Relaxed structures: In0.0625Al0.9375Sb/In0.25Ga0.75Sb on In0.25Ga0.75Sb(001)

Each layer is strained to the substrate's lattice, and an alloy is one quasirandom cell.

Bulk In0.0625Al0.9375Sb, strained in its (001) plane (In0.0625Al0.9375Sb), relaxed in r2SCAN+rVV10:
{"group": "P-4m2", "cell": {"a": 8.788, "c": 12.319}, "sites": [["Al", "1b", 0.5, 0.5, 0], ["Al", "1c", 0.5, 0.5, 0.5], ["Al", "1d", 0, 0, 0.5], ["Al", "2g", 0, 0.5, 0.0001], ["Al", "2g", 0, 0.5, 0.4997], ["Al", "8l", 0.2513, 0.2518, 0.2517], ["In", "1a", 0, 0, 0], ["Sb", "4j", 0, 0.25, 0.375], ["Sb", "4j", 0, 0.2595, 0.8691], ["Sb", "4k", 0.2501, 0.5, 0.125], ["Sb", "4k", 0.2511, 0.5, 0.6234]]}

A superlattice of the two layers (22 Al, 17 Ga, 9 In and 48 Sb atoms), relaxed in r2SCAN:
96
Lattice="8.7879 0 0 0 8.7879 0 0 0 37.1247" pbc="T T T"
Al 4.433 0.006 0.817
In 8.758 0.006 0.797
Al 8.751 4.39 0.81
Al 4.429 4.39 0.865
Sb 2.183 4.39 2.327
Sb 2.278 0.005 2.382
Sb 6.604 4.392 2.405
Sb 6.515 0.002 2.459
Al 2.205 2.209 3.888
Al 6.585 2.209 3.939
Al 2.205 6.58 3.88
Al 6.585 6.58 3.935
Sb 0.014 2.195 5.429
Sb 4.382 2.206 5.441
Sb 0.015 6.593 5.425
Sb 4.381 6.582 5.437
Al 0.008 -0.001 6.955
Al 4.389 -0.001 6.956
Al 0.008 4.395 6.954
Al 4.389 4.395 6.956
Sb 2.196 0 8.488
Sb 6.594 -0.001 8.479
Sb 2.207 4.394 8.476
Sb 6.584 4.394 8.467
Al 2.21 2.204 10
Al 6.581 2.204 10
Al 2.21 6.584 10
Al 6.581 6.584 10
Sb 4.392 2.184 11.544
Sb 0.005 2.274 11.489
Sb 0.005 6.513 11.489
Sb 4.392 6.603 11.543
Al 4.389 4.394 13.044
Al 0.011 4.394 13.091
In 0.011 8.787 13.112
Al 4.387 8.787 13.097
Sb 2.226 4.395 14.61
Sb 6.569 4.394 14.573
Sb 2.289 8.786 14.737
Sb 6.502 8.787 14.701
Al 6.558 2.237 16.145
Al 6.559 6.55 16.148
Al 2.237 2.236 16.195
Al 2.237 6.551 16.202
Sb 8.768 2.29 17.619
Sb 8.766 6.498 17.628
Sb 4.424 2.219 17.743
Sb 4.427 6.568 17.751
Ga 4.446 0.003 19.239
In 8.745 0.004 19.223
Ga 8.741 4.389 19.229
Ga 4.43 4.389 19.278
Sb 2.288 0.001 20.732
Sb 2.179 4.392 20.67
Sb 6.596 4.383 20.839
Sb 6.511 0.01 20.903
In 2.202 2.214 22.397
Ga 6.573 2.212 22.412
In 2.202 6.573 22.393
Ga 6.575 6.576 22.364
Sb 4.473 2.208 24.021
Sb 8.698 2.194 24.002
Sb 4.497 6.579 23.981
Sb 8.676 6.592 23.964
Ga 4.438 4.412 25.49
Ga 8.733 4.411 25.487
Ga 4.44 8.769 25.492
Ga 8.734 8.769 25.489
Sb 2.203 4.475 26.916
Sb 2.192 8.7 26.932
Sb 6.574 4.396 27.042
Sb 6.59 0 27.059
In 2.212 2.203 28.546
Ga 6.574 2.209 28.543
Ga 2.212 6.577 28.527
Ga 6.579 6.581 28.539
Sb 8.777 6.516 30.012
Sb 8.682 2.281 30.102
Sb 4.411 6.6 30.072
Sb 4.499 2.185 30.162
Ga 4.441 4.416 31.6
Ga 8.723 4.423 31.633
Ga 4.463 8.763 31.647
In 8.738 8.766 31.666
Sb 2.206 4.398 33.013
Sb 2.304 0 33.145
Sb 6.558 4.423 33.218
Sb 6.501 8.768 33.346
In 2.237 2.243 34.774
Ga 6.545 2.239 34.773
In 2.238 6.548 34.779
Ga 6.544 6.556 34.821
Sb 8.694 2.287 36.314
Sb 8.704 6.503 36.333
Sb 4.484 2.223 36.443
Sb 4.474 6.568 36.464
